Relaxed structures: Pm-3n W(110) on Pm-3m KTaO3(110)

2 cells of W(110) on 3 of KTaO3(110), with [1-10] along [1-11]; the film is strained by −3.2% and −3.2% in the plane and +3.0% along its normal. The learned potential PET-MAD placed the film on the substrate, for up to three pairs of terminations. DFT then relaxed up to 6 Å on each side of the interface, with the rest of the substrate held and the rest of the film rigid, and the same atoms of each slab alone.

The interface (K21O63Ta21W64), relaxed in r2SCAN+rVV10:
169
Lattice="3.982 5.6315 0 -7.9641 5.6315 0 0 0 48" pbc="T T F"
O -1.989 3.974 6.547
O 1.993 3.974 6.547
O -1.989 9.606 6.547
K -3.984 5.551 7.313
K -0.002 5.551 7.313
K -3.984 11.183 7.313
O 0 2.581 7.901
O -3.982 8.213 7.901
O 0 8.213 7.901
Ta -1.999 2.902 7.982
Ta 1.983 2.902 7.982
Ta -1.999 8.534 7.982
O -5.972 6.767 9.096
O -1.99 6.767 9.096
O 1.992 6.767 9.096
O -1.994 4.091 9.384
O 1.988 4.091 9.384
O -1.994 9.723 9.384
K -3.984 2.818 10.724
K -0.002 2.818 10.724
O -3.982 5.622 10.707
O 0 5.622 10.707
Ta -5.974 5.68 10.67
Ta -1.992 5.68 10.67
Ta 1.99 5.68 10.67
K -3.984 8.449 10.724
O -3.982 11.254 10.707
O -1.991 1.408 12.085
O -5.973 4.224 12.085
O -1.991 4.224 12.085
O 1.991 4.224 12.085
O -5.973 7.039 12.085
O -1.991 7.039 12.085
K 0 0 13.493
O -3.982 2.816 13.493
Ta -1.991 2.816 13.493
O 0 2.816 13.493
Ta 1.991 2.816 13.493
K -3.982 5.631 13.493
K 0 5.631 13.493
O -3.982 8.447 13.493
Ta -1.991 8.447 13.493
O -1.991 1.408 14.9
O -5.973 4.224 14.9
O -1.991 4.224 14.9
O 1.991 4.224 14.9
O -5.973 7.039 14.9
O -1.991 7.039 14.9
O 0 0 16.308
K -3.982 2.816 16.308
K 0 2.816 16.308
Ta -5.973 5.631 16.308
O -3.982 5.631 16.308
Ta -1.991 5.631 16.308
O 0 5.631 16.308
Ta 1.991 5.631 16.308
K -3.982 8.447 16.308
O -1.991 1.408 17.716
O -5.973 4.224 17.716
O -1.991 4.224 17.716
O 1.991 4.224 17.716
O -5.973 7.039 17.716
O -1.991 7.039 17.716
K 0 0 19.124
O -3.982 2.816 19.124
Ta -1.991 2.816 19.124
O 0 2.816 19.124
Ta 1.991 2.816 19.124
K -3.982 5.631 19.124
K 0 5.631 19.124
O -3.982 8.447 19.124
Ta -1.991 8.447 19.124
O -5.973 7.034 20.539
O -1.989 9.851 20.538
O -1.989 1.423 20.609
O -1.988 4.24 20.556
O 1.988 4.197 20.615
O -1.989 7.074 20.613
Ta -5.975 5.624 21.832
K -3.946 2.799 21.91
K -0.024 2.827 21.924
Ta -1.985 5.631 21.942
K -3.996 8.447 21.9
O -3.995 5.636 21.962
O -0.001 5.643 22.008
Ta 1.988 5.637 21.99
O -3.963 11.248 21.964
O -2.009 4.149 23.334
O -5.956 4.213 23.333
O -5.995 7.012 23.348
O 2.013 4.277 23.5
O -2.036 6.886 23.536
O 2.062 6.961 23.518
Ta -5.989 8.325 24.627
Ta -1.983 8.511 24.594
Ta -2.002 2.874 24.725
O -0.001 8.293 24.697
O 0.014 2.898 24.797
O -3.977 8.443 24.79
K -4.055 5.663 24.949
K -3.951 11.214 24.947
K 0.037 5.626 25.284
O -2.17 4.332 26.055
O -6.05 7.195 26.178
O -1.834 9.536 26.189
W -2.483 3.916 27.888
W -5.324 4.232 28.012
W -6.469 6.776 27.992
W -1.301 1.488 28.112
W 0.132 3.438 28.887
W -3.844 6.22 28.89
W 0.032 7.563 28.87
W -3.957 10.399 28.872
W -1.437 5.448 29.803
W 1.588 5.519 29.824
W -5.4 8.264 29.839
W -2.386 8.351 29.825
W 0.09 1.25 30.744
W -1.916 2.677 30.728
W -3.891 4.082 30.728
W -5.889 5.489 30.741
W 0.575 4.077 31.635
W -3.401 6.885 31.64
W -0.413 6.905 31.634
W -4.388 9.721 31.648
W -1.9 4.789 32.584
W 2.071 6.192 32.585
W -5.884 7.605 32.587
W -1.906 9.003 32.588
W -3.392 2.68 33.5
W -0.418 2.665 33.5
W -7.374 5.496 33.5
W -4.4 5.48 33.5
W 2.075 4.077 34.428
W 0.088 5.489 34.425
W -1.907 6.893 34.428
W -3.894 8.305 34.425
W -1.4 1.274 35.351
W -5.382 4.089 35.351
W -2.409 4.073 35.351
W -6.392 6.888 35.351
W 0.086 3.377 36.261
W -3.896 6.192 36.261
W 0.084 7.601 36.259
W -3.898 10.416 36.259
W -1.405 5.489 37.178
W 1.578 5.486 37.177
W -5.387 8.304 37.178
W -2.405 8.301 37.177
W 0.087 1.26 38.086
W -1.902 2.671 38.084
W -3.895 4.076 38.086
W -5.884 5.487 38.084
W 0.566 4.048 38.978
W -3.416 6.864 38.978
W -0.389 6.926 38.977
W -4.371 9.742 38.977
W -1.914 4.761 39.977
W 2.092 6.212 39.976
W -5.896 7.577 39.977
W -1.89 9.027 39.976
W -0.444 2.618 40.837
W -3.362 2.717 40.84
W -4.426 5.433 40.837
W -7.344 5.533 40.84
W 2.084 4.073 41.53
W 0.095 5.485 41.535
W -1.898 6.889 41.53
W -3.887 8.3 41.535

The strained slab of Pm-3n W(110) alone (W64), relaxed in r2SCAN+rVV10:
64
Lattice="3.982 5.6315 0 -7.9641 5.6315 0 0 0 26.88" pbc="T T F"
W -1.234 1.465 6.702
W -2.498 3.901 6.702
W -5.216 4.281 6.702
W -6.48 6.717 6.702
W 0.167 3.447 7.394
W -3.815 6.263 7.394
W 0.084 7.551 7.395
W -3.898 10.366 7.395
W -1.377 5.487 8.391
W 1.627 5.51 8.391
W -5.359 8.303 8.391
W -2.355 8.326 8.391
W 0.125 1.275 9.292
W -1.866 2.683 9.291
W -3.857 4.091 9.292
W -5.848 5.499 9.291
W 0.618 4.084 10.201
W -3.364 6.899 10.201
W -0.368 6.913 10.202
W -4.35 9.729 10.202
W -1.866 4.795 11.143
W 2.116 6.202 11.144
W -5.848 7.611 11.143
W -1.866 9.018 11.144
W -3.353 2.691 12.061
W -0.379 2.675 12.061
W -7.335 5.507 12.061
W -4.361 5.491 12.061
W 2.114 4.088 12.989
W 0.127 5.5 12.986
W -1.868 6.904 12.989
W -3.855 8.316 12.986
W -1.361 1.284 13.912
W -5.343 4.1 13.912
W -2.371 4.084 13.912
W -6.353 6.899 13.912
W 0.125 3.387 14.822
W -3.857 6.203 14.822
W 0.123 7.611 14.82
W -3.859 10.427 14.82
W -1.366 5.499 15.739
W 1.616 5.497 15.738
W -5.348 8.315 15.739
W -2.366 8.312 15.738
W 0.126 1.271 16.647
W -1.863 2.682 16.645
W -3.856 4.087 16.647
W -5.845 5.498 16.645
W 0.605 4.059 17.539
W -3.377 6.875 17.539
W -0.35 6.937 17.538
W -4.332 9.753 17.538
W -1.875 4.772 18.538
W 2.131 6.222 18.537
W -5.857 7.587 18.538
W -1.852 9.038 18.537
W -0.405 2.628 19.398
W -3.323 2.728 19.401
W -4.387 5.444 19.398
W -7.305 5.544 19.401
W 2.123 4.084 20.091
W 0.134 5.495 20.097
W -1.859 6.899 20.091
W -3.848 8.311 20.097

The interface (K21O63Ta21W64), relaxed in r2SCAN+rVV10:
169
Lattice="3.982 5.6315 0 -7.9641 5.6315 0 0 0 48" pbc="T T F"
O -1.989 3.974 6.579
O 1.993 3.974 6.579
O -1.989 9.606 6.579
K -3.984 5.551 7.346
K -0.002 5.551 7.346
K -3.984 11.183 7.346
O 0 2.581 7.934
O -3.982 8.213 7.934
O 0 8.213 7.934
Ta -1.999 2.902 8.015
Ta 1.983 2.902 8.015
Ta -1.999 8.534 8.015
O -5.972 6.767 9.129
O -1.99 6.767 9.129
O 1.992 6.767 9.129
O -1.994 4.091 9.417
O 1.988 4.091 9.417
O -1.994 9.723 9.417
O -3.982 5.622 10.74
O 0 5.622 10.74
Ta -5.974 5.68 10.703
Ta -1.992 5.68 10.703
Ta 1.99 5.68 10.703
O -3.982 11.254 10.74
K -3.984 2.818 10.757
K -0.002 2.818 10.757
K -3.984 8.449 10.757
O -1.991 1.408 12.118
O -5.973 4.224 12.118
O -1.991 4.224 12.118
O 1.991 4.224 12.118
O -5.973 7.039 12.118
O -1.991 7.039 12.118
K 0 0 13.526
O -3.982 2.816 13.526
Ta -1.991 2.816 13.526
O 0 2.816 13.526
Ta 1.991 2.816 13.526
K -3.982 5.631 13.526
K 0 5.631 13.526
O -3.982 8.447 13.526
Ta -1.991 8.447 13.526
O -1.991 1.408 14.933
O -5.973 4.224 14.933
O -1.991 4.224 14.933
O 1.991 4.224 14.933
O -5.973 7.039 14.933
O -1.991 7.039 14.933
O 0 0 16.341
K -3.982 2.816 16.341
K 0 2.816 16.341
Ta -5.973 5.631 16.341
O -3.982 5.631 16.341
Ta -1.991 5.631 16.341
O 0 5.631 16.341
Ta 1.991 5.631 16.341
K -3.982 8.447 16.341
O -1.991 1.408 17.749
O -5.973 4.224 17.749
O -1.991 4.224 17.749
O 1.991 4.224 17.749
O -5.973 7.039 17.749
O -1.991 7.039 17.749
K 0 0 19.157
O -3.982 2.816 19.157
Ta -1.991 2.816 19.157
O 0 2.816 19.157
Ta 1.991 2.816 19.157
K -3.982 5.631 19.157
K 0 5.631 19.157
O -3.982 8.447 19.157
Ta -1.991 8.447 19.157
O -5.967 4.261 20.538
O -2.003 1.446 20.621
O -1.986 4.226 20.593
O 1.984 4.258 20.563
O -5.973 7.079 20.605
O -1.993 7.07 20.629
Ta -5.961 5.632 21.926
Ta 1.972 5.646 21.948
K -3.977 8.437 21.9
O -0.023 0.024 21.961
K -3.969 2.816 21.974
K -0.024 2.798 21.983
O -3.977 5.628 22.018
Ta -1.954 5.576 21.997
O 0.008 5.662 21.962
O 1.895 4.117 23.299
O -2.084 9.809 23.281
O -1.861 4.231 23.436
O -5.987 6.957 23.467
O -1.91 6.987 23.522
O 1.941 6.97 23.574
K -3.996 11.129 24.542
O -3.996 3.065 24.675
K -3.936 5.783 24.669
Ta -5.916 8.478 24.707
Ta -2.019 8.489 24.691
O -3.969 8.36 24.811
Ta -2.01 2.793 24.905
O 0.025 2.711 24.996
K -0.051 5.574 25.046
O 2.106 4.344 25.905
O -5.852 4.528 25.874
O -2.217 4.451 26.21
W -4.088 3.626 26.728
W 0.011 1.663 26.816
W -2.403 1.778 27.741
W -6.482 5.07 27.666
W 2.273 4.584 27.777
W -1.671 7.313 27.826
W -2.112 4.577 28.409
W -0.047 3.24 28.808
W -4.04 5.991 28.758
W -6.004 7.487 28.821
W -3.526 8.864 29.328
W -0.549 0.402 29.547
W 0.402 5.98 29.452
W -0.614 8.809 29.487
W -2.092 2.526 30.441
W 1.972 3.954 30.542
W -6.041 5.312 30.487
W -2.076 6.706 30.503
W 0.424 1.807 31.402
W -3.566 4.615 31.374
W -0.572 4.642 31.383
W -4.507 7.484 31.362
W 1.927 6.051 32.306
W -0.075 7.44 32.282
W -2.062 8.855 32.304
W -4.042 10.269 32.317
W -1.547 3.238 33.239
W 1.426 3.221 33.239
W -2.557 6.037 33.239
W -5.529 6.053 33.239
W -0.063 1.117 34.146
W -4.045 3.933 34.146
W -0.061 5.341 34.149
W -4.043 8.156 34.149
W -2.556 1.813 35.056
W -6.538 4.629 35.056
W 2.434 4.644 35.056
W -1.548 7.46 35.056
W -0.062 3.221 35.995
W -2.053 4.634 35.994
W -4.044 6.037 35.995
W -6.035 7.45 35.994
W -0.546 0.429 36.894
W -4.528 3.245 36.894
W 0.433 6.038 36.884
W -3.549 8.853 36.884
W -2.056 2.516 37.761
W 1.923 3.921 37.792
W -6.038 5.332 37.761
W -2.059 6.737 37.792
W -0.58 4.603 38.735
W -4.562 7.419 38.735
W 0.438 1.817 38.876
W -3.544 4.633 38.876
W 1.927 6.033 39.501
W -0.056 7.437 39.509
W -2.055 8.849 39.501
W -4.038 10.252 39.509
W -1.608 3.157 40.465
W -5.591 5.973 40.465
W 1.561 3.41 40.578
W -2.421 6.226 40.578
W -0.179 5.185 41.317
W -4.161 8.001 41.317

The strained slab of Pm-3n W(110) alone (W64), relaxed in r2SCAN+rVV10:
64
Lattice="3.982 5.6315 0 -7.9641 5.6315 0 0 0 28" pbc="T T F"
W -0.17 0.981 6.792
W -4.152 3.797 6.792
W -2.438 1.995 7.55
W -6.42 4.811 7.55
W 2.331 4.524 7.682
W -1.653 7.34 7.681
W -0.079 3.194 8.58
W -2.092 4.618 8.581
W -4.06 6.011 8.58
W -6.074 7.434 8.582
W 0.396 6.004 9.184
W -3.586 8.82 9.184
W 3.371 5.986 9.375
W -0.612 8.801 9.373
W -2.082 2.499 10.33
W -6.063 5.314 10.33
W 1.909 3.919 10.369
W -2.074 6.734 10.368
W 0.414 1.804 11.238
W -3.568 4.62 11.237
W -0.564 4.645 11.207
W -4.546 7.461 11.207
W 1.901 6.027 12.156
W -0.084 7.43 12.154
W -2.081 8.842 12.154
W -4.065 10.246 12.156
W -1.566 3.226 13.092
W 1.407 3.21 13.091
W -5.548 6.042 13.092
W -2.575 6.025 13.091
W -0.082 1.106 13.999
W -4.064 3.922 13.999
W -0.08 5.329 14.002
W -4.062 8.145 14.002
W 2.416 4.633 14.909
W -1.567 7.448 14.909
W 1.407 7.433 14.909
W -2.575 10.249 14.909
W -0.08 3.209 15.847
W -2.072 4.622 15.846
W -4.062 6.025 15.847
W -6.054 7.438 15.846
W -0.564 0.418 16.746
W -4.546 3.234 16.746
W 0.414 6.026 16.736
W -3.568 8.842 16.736
W -2.075 2.504 17.613
W 1.904 3.909 17.644
W -6.057 5.32 17.613
W -2.078 6.725 17.644
W -0.598 4.592 18.588
W -4.58 7.407 18.588
W 0.419 1.806 18.729
W -3.563 4.622 18.729
W 1.908 6.021 19.354
W -0.075 7.425 19.362
W -2.074 8.837 19.354
W -4.057 10.241 19.362
W -1.627 3.145 20.317
W -5.609 5.961 20.317
W 1.542 3.398 20.431
W -2.44 6.214 20.431
W -0.197 5.174 21.169
W -4.179 7.99 21.169
